Relaxed structures from a DFT study of Sc in place of Ti at the head-to-tail 90° domain wall on (101) in tetragonal PbTiO3

They can include metastable forms and reference structures, such as a clean host or a free molecule. Learned potentials proposed many of the starting structures, and made any amorphous part.

The defect with the wall at one place (O156Pb52ScTi51, charge -1), relaxed in r2SCAN+rVV10:
260
Lattice="5.7218 7.7498 0 -5.7218 7.7498 0 3.587 -0.0001 37.0891" pbc="T T T"
O -4.204 5.813 0.403
O 1.518 5.813 0.4
O -4.203 9.689 0.401
O 1.519 9.687 0.401
O -1.329 1.937 0.455
O -1.331 5.813 0.457
O -1.33 9.688 0.455
O -1.33 13.563 0.455
O 0.124 3.876 1.822
O 0.124 7.75 1.822
O 5.846 7.75 1.822
O 0.125 11.625 1.822
Ti -0.073 1.938 2.069
Ti -0.074 5.813 2.069
Ti -0.073 9.687 2.069
Ti -0.073 13.563 2.068
Pb 2.682 3.875 2.195
Pb 2.681 7.75 2.195
Pb -3.04 7.75 2.195
Pb 2.681 11.625 2.195
O 1.474 1.938 3.249
O 1.474 5.813 3.249
O 1.474 9.688 3.249
O 1.474 13.563 3.249
O -1.388 5.813 3.269
O 4.334 5.813 3.267
O -1.388 9.688 3.268
O 4.334 9.688 3.268
O 2.793 3.875 4.666
O -2.929 7.75 4.666
O 2.793 7.75 4.666
O 2.793 11.625 4.666
Ti -3.179 5.813 4.929
Ti 2.542 5.813 4.929
Ti -3.179 9.688 4.929
Ti 2.542 9.688 4.929
Pb -0.438 3.875 5.039
Pb 5.283 7.75 5.039
Pb -0.438 7.75 5.039
Pb -0.438 11.625 5.039
O 1.235 1.938 6.109
O -1.617 5.813 6.102
O 1.234 5.813 6.109
O 4.105 5.813 6.102
O -1.617 9.688 6.102
O 1.235 9.688 6.109
O 4.105 9.688 6.102
O 1.235 13.563 6.11
O -0.311 3.875 7.525
O -0.311 7.75 7.525
O 5.411 7.75 7.525
O -0.311 11.625 7.525
Ti -0.566 1.938 7.787
Ti -0.566 5.813 7.787
Ti -0.566 9.688 7.787
Ti -0.566 13.562 7.787
Pb 2.174 3.875 7.907
Pb -3.547 7.75 7.907
Pb 2.174 7.75 7.907
Pb 2.174 11.625 7.907
O 1.002 1.938 8.956
O -1.875 5.813 8.966
O 1.003 5.813 8.956
O 3.846 5.813 8.965
O -1.875 9.688 8.965
O 1.002 9.688 8.956
O 3.846 9.688 8.965
O 1.002 13.563 8.956
O 2.301 3.875 10.38
O -3.42 7.75 10.381
O 2.301 7.75 10.38
O 2.301 11.625 10.381
Ti 2.062 1.938 10.649
Ti 2.062 5.813 10.649
Ti 2.062 9.688 10.649
Ti 2.062 13.563 10.649
Pb -0.923 3.875 10.763
Pb -0.923 7.75 10.763
Pb 4.798 7.75 10.762
Pb -0.924 11.625 10.762
O 0.741 1.938 11.825
O -2.101 5.813 11.811
O 0.741 5.812 11.824
O 3.621 5.813 11.81
O -2.101 9.687 11.81
O 0.741 9.688 11.825
O 3.621 9.688 11.81
O 0.741 13.563 11.825
O -0.781 3.875 13.22
O -0.781 7.75 13.22
O 4.94 7.75 13.219
O -0.782 11.625 13.219
Ti -0.95 5.813 13.506
Ti 4.772 5.813 13.505
Ti -0.951 9.688 13.506
Ti 4.771 9.688 13.506
Pb 1.799 3.875 13.6
Pb -3.923 7.75 13.601
Pb 1.799 7.751 13.6
Pb 1.798 11.625 13.601
O 0.558 1.937 14.635
O 0.56 5.813 14.632
O 0.558 9.689 14.635
O 0.558 13.563 14.634
O -2.314 5.813 14.693
O 3.405 5.813 14.689
O -2.316 9.687 14.691
O 3.406 9.688 14.691
O 1.962 3.874 16.057
O -3.76 7.75 16.058
O 1.962 7.751 16.057
O 1.962 11.626 16.058
Ti 2.145 1.937 16.332
Ti 2.144 5.813 16.327
Ti 2.145 9.689 16.332
Ti 2.147 13.563 16.332
Pb -0.621 3.874 16.471
Pb -0.621 7.752 16.471
Pb 5.101 7.751 16.47
Pb -0.621 11.625 16.47
O 0.613 1.938 17.499
O -2.248 5.813 17.513
O 0.609 5.813 17.49
O 3.474 5.813 17.504
O -2.246 9.687 17.509
O 0.613 9.688 17.499
O 3.476 9.689 17.509
O 0.611 13.563 17.497
O -0.694 3.875 18.913
O -0.694 7.751 18.913
O 5.025 7.752 18.914
O -0.697 11.624 18.914
Ti -0.454 5.813 19.198
Ti 5.27 5.813 19.198
Ti -0.457 9.689 19.204
Ti 5.265 9.687 19.204
Pb 2.516 3.874 19.321
Pb -3.2 7.749 19.336
Pb 2.516 7.753 19.321
Pb 2.522 11.628 19.336
O 0.877 5.813 20.342
O 3.717 5.813 20.346
O 0.861 1.932 20.37
O -1.997 5.813 20.373
O -2.005 9.68 20.363
O 0.861 9.694 20.37
O 3.717 9.697 20.363
O 0.863 13.563 20.367
O 2.422 3.867 21.772
O -3.293 7.744 21.792
O 2.422 7.76 21.772
O 2.428 11.632 21.792
Ti 2.662 1.94 22.073
Ti 2.673 5.814 22.056
Ti 2.662 9.687 22.073
Ti 2.674 13.563 22.081
Pb -0.076 3.863 22.208
Pb 5.634 7.747 22.207
Pb -0.076 7.764 22.208
Pb -0.088 11.629 22.208
O 1.109 1.912 23.237
O 1.138 5.813 23.159
O 3.982 5.814 23.241
O -1.751 9.716 23.24
O 1.109 9.714 23.237
O 3.971 9.66 23.24
O 1.117 13.563 23.243
O -1.739 5.812 23.259
O -0.231 3.781 24.651
O 5.507 7.734 24.66
O -0.231 7.846 24.65
O -0.215 11.642 24.66
Sc 0.041 5.813 24.931
Ti 5.769 5.813 24.938
Ti 0.038 9.707 24.948
Ti 5.76 9.67 24.948
Pb 2.989 3.909 25.091
Pb 2.989 7.719 25.09
Pb -2.699 7.762 25.081
Pb 3.023 11.615 25.081
O 1.353 1.934 26.13
O 4.225 5.813 26.124
O -1.527 9.71 26.133
O 1.353 9.693 26.131
O 4.195 9.666 26.133
O 1.334 13.563 26.137
O -1.608 5.813 26.171
O 1.49 5.812 26.26
O 2.898 3.861 27.574
O -2.855 7.758 27.567
O 2.897 7.766 27.574
O 2.867 11.619 27.568
Ti 3.143 1.929 27.811
Ti 3.101 5.814 27.767
Ti 3.143 9.698 27.811
Ti 3.137 13.563 27.809
Pb 0.421 3.907 27.894
Pb 0.421 7.721 27.894
Pb 6.098 7.742 27.916
Pb 0.377 11.636 27.917
O 1.564 1.947 28.983
O -1.281 5.814 29.007
O 1.575 5.813 29.017
O 4.426 5.814 28.98
O -1.28 9.679 29.005
O 1.564 9.68 28.983
O 4.441 9.697 29.005
O 1.541 13.563 28.978
O 0.254 3.879 30.416
O 0.254 7.747 30.416
O 5.97 7.753 30.402
O 0.248 11.624 30.402
Ti 6.23 5.813 30.645
Ti 0.515 9.682 30.645
Ti 6.237 9.695 30.645
Pb 3.5 3.886 30.741
Ti 0.514 5.813 30.665
Pb 3.5 7.74 30.741
Pb -2.221 7.751 30.756
Pb 3.501 11.625 30.756
O 1.815 1.936 31.84
O -1.063 5.813 31.839
O 4.655 5.813 31.826
O -1.061 9.687 31.831
O 1.815 9.69 31.84
O 4.661 9.689 31.831
O 1.812 13.563 31.837
O 1.817 5.813 31.859
O 3.354 3.876 33.255
O -2.369 7.75 33.256
O 3.354 7.751 33.255
O 3.352 11.626 33.256
Ti 3.604 1.94 33.495
Ti 3.598 5.813 33.499
Ti 3.604 9.686 33.495
Ti 3.602 13.563 33.504
Pb 0.873 3.872 33.601
Pb 0.873 7.753 33.601
Pb 6.593 7.752 33.598
Pb 0.871 11.624 33.598
O 2.034 1.938 34.673
O -0.809 5.813 34.697
O 2.036 5.813 34.678
O 4.913 5.813 34.69
O -0.808 9.688 34.692
O 2.033 9.688 34.673
O 4.913 9.687 34.692
O 2.032 13.563 34.674
O 0.714 3.875 36.083
O 0.714 7.751 36.083
O 6.436 7.75 36.081
O 0.714 11.625 36.081
Ti 0.894 5.813 36.348
Ti 6.616 5.813 36.346
Ti 0.895 9.688 36.346
Ti 6.617 9.687 36.346
Pb 3.876 3.875 36.422
Pb 3.876 7.75 36.422
Pb -1.846 7.752 36.423
Pb 3.876 11.623 36.423

The defect with the wall at one place (O156Pb52ScTi51, charge -1), relaxed in r2SCAN+rVV10:
260
Lattice="5.7218 7.7498 0 -5.7218 7.7498 0 2.1353 -0.0001 37.0891" pbc="T T T"
O 1.114 1.937 0.367
O -1.734 5.813 0.421
O 1.112 5.813 0.364
O 3.986 5.813 0.425
O -1.734 9.688 0.423
O 1.114 9.689 0.367
O 3.987 9.687 0.423
O 1.114 13.563 0.366
O -0.291 3.874 1.789
O 5.43 7.75 1.791
O -0.291 7.752 1.789
O -0.291 11.626 1.79
Ti -0.476 1.937 2.064
Ti -0.475 5.813 2.06
Ti -0.476 9.689 2.064
Ti -0.478 13.563 2.065
Pb 2.289 3.874 2.203
Pb -3.433 7.751 2.203
Pb 2.289 7.752 2.203
Pb 2.289 11.625 2.202
O 1.056 1.938 3.232
O -1.804 5.813 3.237
O 1.061 5.813 3.223
O 3.918 5.813 3.246
O -1.806 9.689 3.241
O 1.056 9.688 3.232
O 3.916 9.687 3.241
O 1.058 13.563 3.229
O 2.363 3.875 4.646
O -3.356 7.752 4.647
O 2.363 7.751 4.646
O 2.366 11.624 4.647
Ti -3.602 5.813 4.932
Ti 2.122 5.813 4.931
Ti -3.597 9.687 4.937
Ti 2.125 9.689 4.937
Pb -0.848 3.874 5.055
Pb 4.868 7.749 5.069
Pb -0.848 7.752 5.055
Pb -0.853 11.627 5.069
O 0.808 1.932 6.104
O -2.049 5.813 6.08
O 0.792 5.813 6.075
O 3.666 5.813 6.106
O -2.049 9.697 6.096
O 0.807 9.694 6.103
O 3.673 9.68 6.096
O 0.805 13.563 6.101
O -0.754 3.867 7.506
O 4.962 7.744 7.526
O -0.755 7.76 7.506
O -0.76 11.632 7.526
Ti -1.006 5.813 7.79
Ti 4.716 5.813 7.814
Ti -0.995 9.686 7.807
Ti 4.727 9.69 7.807
Pb 1.743 3.863 7.942
Pb -3.967 7.747 7.942
Pb 1.743 7.763 7.941
Pb 1.755 11.629 7.942
O 0.53 5.814 8.893
O 0.559 1.912 8.971
O -2.314 5.813 8.976
O 3.407 5.813 8.993
O -2.304 9.66 8.974
O 0.558 9.714 8.971
O 3.418 9.716 8.974
O 0.551 13.563 8.977
O 1.899 3.781 10.384
O -3.839 7.734 10.394
O 1.898 7.846 10.384
O 1.883 11.642 10.394
Ti 1.629 1.919 10.682
Sc 1.626 5.813 10.665
Ti 1.629 9.707 10.682
Ti 1.621 13.563 10.672
Pb -1.322 3.908 10.824
Pb -1.321 7.718 10.825
Pb 4.366 7.761 10.815
Pb -1.356 11.614 10.815
O 0.315 1.934 11.865
O -2.558 5.813 11.859
O 3.275 5.814 11.905
O -2.527 9.667 11.867
O 0.315 9.692 11.865
O 3.195 9.71 11.867
O 0.334 13.563 11.871
O 0.176 5.814 11.993
O -1.229 3.861 13.308
O -1.229 7.766 13.309
O 4.524 7.757 13.302
O -1.198 11.619 13.302
Ti -1.432 5.813 13.501
Ti 4.254 5.813 13.542
Ti -1.474 9.697 13.545
Ti 4.248 9.678 13.545
Pb 1.249 3.905 13.629
Pb 1.248 7.72 13.629
Pb -4.429 7.74 13.65
Pb 1.293 11.635 13.65
O 0.105 1.947 14.717
O -2.757 5.813 14.714
O 2.95 5.813 14.741
O -2.772 9.698 14.739
O 0.105 9.68 14.717
O 2.95 9.679 14.739
O 0.128 13.563 14.712
O 0.094 5.813 14.75
O 1.416 3.879 16.149
O 1.416 7.747 16.15
O -4.3 7.753 16.136
O 1.422 11.623 16.136
Ti 1.155 1.944 16.378
Ti 1.156 5.813 16.399
Ti 1.155 9.682 16.378
Ti 1.162 13.563 16.379
Pb -1.83 3.886 16.474
Pb -1.83 7.74 16.475
Pb 3.891 7.751 16.49
Pb -1.831 11.625 16.49
O -0.145 1.936 17.574
O -2.985 5.813 17.559
O -0.147 5.813 17.593
O 2.733 5.813 17.573
O -2.991 9.689 17.564
O -0.145 9.691 17.574
O 2.731 9.687 17.564
O -0.142 13.563 17.571
O -1.684 3.876 18.989
O -1.683 7.751 18.989
O 4.039 7.75 18.99
O -1.682 11.626 18.99
Ti -1.928 5.813 19.233
Ti 3.79 5.813 19.238
Ti -1.934 9.686 19.229
Ti 3.788 9.69 19.229
Pb 0.798 3.873 19.335
Pb 0.798 7.753 19.335
Pb 6.521 7.752 19.331
Pb 0.799 11.624 19.331
O 2.479 1.938 20.425
O -0.365 5.813 20.412
O 2.479 5.813 20.431
O 5.36 5.813 20.407
O -0.363 9.688 20.406
O 2.479 9.689 20.425
O 5.359 9.688 20.406
O 2.48 13.563 20.424
O 0.957 3.875 21.817
O 0.957 7.751 21.817
O 6.679 7.75 21.814
O 0.957 11.626 21.814
Ti 0.776 1.938 22.079
Ti 0.778 5.813 22.081
Ti 0.776 9.688 22.079
Ti 0.777 13.563 22.079
Pb 3.518 3.873 22.157
Pb -2.204 7.75 22.155
Pb 3.518 7.752 22.157
Pb 3.518 11.626 22.155
O 2.287 1.938 23.223
O 2.288 5.813 23.225
O 2.287 9.689 23.223
O 2.288 13.563 23.222
O -0.585 5.813 23.279
O 5.136 5.813 23.277
O -0.587 9.689 23.277
O 5.135 9.687 23.277
O 3.681 3.875 24.644
O -2.04 7.75 24.644
O 3.681 7.751 24.644
O 3.682 11.626 24.644
Ti -1.842 5.813 24.891
Ti 3.879 5.813 24.89
Ti -1.842 9.687 24.891
Ti 3.879 9.688 24.891
Pb 1.124 3.875 25.017
Pb 1.125 7.75 25.017
Pb 6.846 7.75 25.017
Pb 1.124 11.626 25.017
O 2.332 1.938 26.071
O -0.528 5.813 26.09
O 2.332 5.813 26.071
O 5.194 5.813 26.089
O -0.528 9.688 26.09
O 2.332 9.688 26.071
O 5.194 9.688 26.089
O 2.332 13.563 26.071
O 1.013 3.875 27.488
O 1.013 7.75 27.488
O 6.735 7.75 27.487
O 1.013 11.626 27.487
Ti 1.264 1.938 27.751
Ti 1.264 5.813 27.751
Ti 1.264 9.688 27.751
Ti 1.264 13.563 27.75
Pb 4.244 3.876 27.86
Pb -1.477 7.75 27.861
Pb 4.244 7.75 27.86
Pb 4.244 11.625 27.86
O 2.572 1.938 28.931
O -0.299 5.813 28.923
O 2.572 5.813 28.931
O 5.423 5.813 28.923
O -0.299 9.688 28.923
O 2.571 9.688 28.931
O 5.423 9.688 28.923
O 2.572 13.563 28.931
O 4.117 3.876 30.346
O -1.605 7.75 30.346
O 4.117 7.75 30.346
O 4.117 11.625 30.346
Ti -1.35 5.813 30.608
Ti 4.372 5.813 30.608
Ti -1.35 9.688 30.608
Ti 4.372 9.688 30.608
Pb 1.632 3.875 30.728
Pb 1.632 7.751 30.728
Pb 7.354 7.75 30.728
Pb 1.632 11.625 30.728
O 2.804 1.938 31.777
O -0.04 5.813 31.786
O 2.804 5.813 31.777
O 5.682 5.813 31.786
O -0.04 9.688 31.786
O 2.804 9.688 31.777
O 5.682 9.688 31.786
O 2.804 13.563 31.777
O 1.506 3.875 33.201
O 1.505 7.751 33.201
O 7.227 7.75 33.202
O 1.505 11.625 33.201
Ti 1.745 1.938 33.47
Ti 1.745 5.813 33.47
Ti 1.745 9.688 33.47
Ti 1.745 13.563 33.471
Pb 4.73 3.876 33.584
Pb -0.992 7.751 33.583
Pb 4.73 7.75 33.584
Pb 4.73 11.625 33.583
O 3.065 1.938 34.646
O 0.186 5.813 34.631
O 3.066 5.813 34.645
O 5.908 5.813 34.632
O 0.186 9.688 34.632
O 3.065 9.688 34.646
O 5.908 9.688 34.632
O 3.066 13.563 34.646
O 4.588 3.875 36.041
O -1.133 7.75 36.04
O 4.588 7.75 36.041
O 4.589 11.625 36.04
Ti -0.965 5.813 36.326
Ti 4.756 5.813 36.327
Ti -0.964 9.688 36.327
Ti 4.757 9.688 36.327
Pb 2.007 3.875 36.421
Pb 2.007 7.752 36.421
Pb 7.73 7.75 36.422
Pb 2.008 11.626 36.422

The defect with the wall at one place (O156Pb52ScTi51, charge -1), relaxed in r2SCAN+rVV10:
260
Lattice="5.7218 7.7498 0 -5.7218 7.7498 0 3.587 -0.0001 37.0891" pbc="T T T"
O -1.324 1.938 0.443
O -4.198 5.813 0.388
O -1.324 5.813 0.443
O 1.524 5.813 0.389
O -4.198 9.688 0.388
O -1.324 9.687 0.443
O 1.524 9.688 0.388
O -1.324 13.562 0.443
O 0.126 3.875 1.811
O 0.127 7.75 1.811
O 5.849 7.75 1.811
O 0.127 11.625 1.811
Ti -0.067 1.938 2.068
Ti -0.067 5.813 2.068
Ti -0.067 9.688 2.068
Ti -0.067 13.563 2.068
Pb 2.69 3.876 2.199
Pb -3.032 7.751 2.199
Pb 2.69 7.75 2.199
Pb 2.69 11.625 2.199
O 1.476 1.938 3.244
O 1.476 5.813 3.244
O 1.476 9.687 3.244
O 1.476 13.563 3.243
O -1.387 5.813 3.259
O 4.335 5.813 3.259
O -1.387 9.688 3.259
O 4.335 9.688 3.259
O 2.794 3.876 4.66
O -2.928 7.75 4.66
O 2.794 7.75 4.66
O 2.794 11.625 4.66
Ti -3.172 5.813 4.932
Ti 2.549 5.813 4.933
Ti -3.172 9.688 4.933
Ti 2.55 9.688 4.933
Pb -0.429 3.875 5.049
Pb -0.429 7.75 5.049
Pb 5.293 7.75 5.048
Pb -0.429 11.625 5.048
O 1.238 1.938 6.106
O -1.613 5.813 6.1
O 1.238 5.813 6.107
O 4.108 5.813 6.1
O -1.613 9.688 6.1
O 1.237 9.688 6.106
O 4.109 9.688 6.1
O 1.237 13.563 6.105
O -0.307 3.875 7.522
O -0.307 7.75 7.522
O 5.416 7.751 7.521
O -0.306 11.625 7.522
Ti -0.554 1.938 7.794
Ti -0.554 5.813 7.794
Ti -0.554 9.688 7.794
Ti -0.554 13.563 7.794
Pb 2.188 3.876 7.92
Pb 2.188 7.749 7.92
Pb -3.533 7.751 7.918
Pb 2.189 11.624 7.918
O 1.009 1.939 8.957
O -1.869 5.813 8.964
O 1.009 5.813 8.959
O 3.855 5.813 8.967
O -1.868 9.689 8.965
O 1.009 9.687 8.957
O 3.854 9.687 8.965
O 1.011 13.563 8.953
O 2.31 3.877 10.381
O 2.31 7.749 10.381
O -3.411 7.752 10.378
O 2.311 11.624 10.378
Ti 2.079 1.939 10.659
Ti 2.078 5.813 10.662
Ti 2.079 9.687 10.659
Ti 2.081 13.563 10.654
Pb -0.903 3.873 10.776
Pb 4.819 7.749 10.779
Pb -0.903 7.753 10.776
Pb -0.903 11.627 10.779
O 0.754 1.938 11.829
O -2.087 5.813 11.809
O 0.752 5.813 11.831
O 3.631 5.813 11.819
O -2.089 9.688 11.815
O 0.754 9.688 11.829
O 3.633 9.687 11.815
O 0.752 13.563 11.819
O -0.766 3.875 13.221
O -0.766 7.751 13.221
O 4.959 7.752 13.224
O -0.764 11.625 13.224
Ti -0.919 5.813 13.509
Ti 4.798 5.813 13.52
Ti -0.928 9.688 13.518
Ti 4.794 9.689 13.518
Pb 1.831 3.876 13.629
Pb -3.893 7.753 13.612
Pb 1.831 7.751 13.629
Pb 1.829 11.623 13.612
O 0.577 1.946 14.646
O 0.581 5.813 14.644
O 0.577 9.681 14.645
O 0.594 13.563 14.618
O -2.289 5.814 14.684
O 3.44 5.814 14.712
O -2.292 9.695 14.7
O 3.43 9.681 14.7
O 1.998 3.882 16.071
O 1.998 7.745 16.071
O -3.736 7.76 16.05
O 1.986 11.617 16.05
Ti 2.167 13.563 16.327
Ti 2.156 1.938 16.352
Ti 2.169 5.814 16.358
Ti 2.156 9.689 16.352
Pb -0.62 3.882 16.493
Pb -0.621 7.746 16.493
Pb 5.119 7.77 16.494
Pb -0.604 11.608 16.494
O 0.664 13.564 17.446
O 0.633 1.966 17.52
O -2.225 5.814 17.521
O 0.642 5.813 17.526
O 3.495 5.813 17.545
O -2.236 9.658 17.524
O 0.633 9.661 17.52
O 3.485 9.719 17.524
O -0.707 3.893 18.933
O -0.707 7.734 18.932
O 4.999 7.847 18.924
O -0.723 11.53 18.923
Ti -0.453 5.814 19.216
Sc 5.263 5.814 19.207
Ti -0.463 9.668 19.229
Ti 5.259 9.709 19.229
Pb 2.523 3.867 19.354
Pb -3.236 7.716 19.363
Pb 2.523 7.761 19.354
Pb 2.486 11.661 19.363
O 0.855 1.944 20.409
O -1.989 5.814 20.403
O 0.837 5.814 20.414
O -2.02 9.667 20.412
O 0.855 9.683 20.408
O 3.702 9.711 20.412
O 3.62 5.813 20.451
O 0.996 13.564 20.532
O 2.37 3.869 21.846
O 2.371 7.758 21.846
O -3.321 7.766 21.851
O 2.401 11.611 21.851
Ti 2.605 13.563 22.044
Ti 2.647 1.948 22.088
Ti 2.642 5.813 22.086
Ti 2.647 9.679 22.089
Pb -0.119 3.886 22.196
Pb -0.12 7.741 22.196
Pb 5.646 7.72 22.173
Pb -0.076 11.655 22.174
O 1.068 1.93 23.261
O -1.793 5.814 23.258
O 1.045 5.814 23.256
O 3.945 5.813 23.286
O -1.777 9.698 23.283
O 1.069 9.697 23.261
O 3.945 9.679 23.284
O 1.079 13.563 23.293
O -0.248 3.874 24.68
O 5.48 7.747 24.694
O -0.248 7.753 24.68
O -0.242 11.629 24.694
Ti 0.015 5.813 24.923
Ti 5.742 5.813 24.942
Ti 0.022 9.694 24.922
Ti 5.743 9.682 24.922
Pb 3.005 3.875 25.037
Pb -2.718 7.74 25.021
Pb 3.005 7.75 25.037
Pb 3.004 11.636 25.021
O 1.318 1.94 26.12
O -1.56 5.813 26.104
O 1.314 5.813 26.117
O 4.166 5.813 26.117
O -1.554 9.689 26.109
O 1.318 9.686 26.12
O 4.168 9.687 26.109
O 1.319 13.563 26.138
O 2.859 3.876 27.536
O -2.862 7.751 27.535
O 2.859 7.75 27.536
O 2.86 11.625 27.535
Ti 3.127 1.936 27.774
Ti 3.125 5.813 27.783
Ti 3.127 9.69 27.774
Ti 3.122 13.563 27.777
Pb 0.386 3.874 27.885
Pb 0.386 7.751 27.885
Pb 6.109 7.753 27.888
Pb 0.387 11.623 27.888
O 1.55 1.938 28.956
O -1.298 5.813 28.967
O 1.548 5.813 28.957
O 4.425 5.813 28.975
O -1.297 9.687 28.969
O 1.55 9.688 28.956
O 4.425 9.688 28.969
O 1.551 13.563 28.961
O 0.247 3.875 30.383
O 0.247 7.75 30.383
O 5.97 7.751 30.385
O 0.248 11.625 30.385
Ti 0.51 5.813 30.631
Ti 6.232 5.813 30.633
Ti 0.511 9.687 30.631
Ti 6.233 9.688 30.631
Pb 3.495 3.874 30.741
Pb -2.227 7.75 30.74
Pb 3.495 7.751 30.741
Pb 3.494 11.625 30.74
O 1.816 1.938 31.818
O -1.064 5.813 31.808
O 1.815 5.812 31.818
O 4.659 5.813 31.81
O -1.063 9.687 31.809
O 1.816 9.687 31.818
O 4.659 9.688 31.808
O 1.815 13.563 31.82
O 3.358 3.875 33.234
O -2.364 7.75 33.234
O 3.358 7.75 33.234
O 3.358 11.625 33.234
Ti 3.605 1.937 33.487
Ti 3.605 5.813 33.487
Ti 3.604 9.688 33.487
Ti 3.604 13.562 33.487
Pb 0.871 3.875 33.593
Pb 0.871 7.75 33.593
Pb 6.593 7.75 33.593
Pb 0.871 11.625 33.593
O 2.04 1.938 34.657
O -0.803 5.812 34.674
O 2.039 5.813 34.657
O 4.919 5.813 34.675
O -0.802 9.687 34.674
O 2.04 9.688 34.657
O 4.919 9.688 34.674
O 2.04 13.562 34.657
O 0.723 3.875 36.066
O 0.723 7.75 36.066
O 6.444 7.75 36.066
O 0.722 11.625 36.066
Ti 0.898 5.813 36.339
Ti 6.619 5.813 36.34
Ti 0.898 9.688 36.339
Ti 6.62 9.688 36.34
Pb 3.875 3.875 36.423
Pb -1.847 7.75 36.423
Pb 3.874 7.75 36.423
Pb 3.874 11.625 36.423
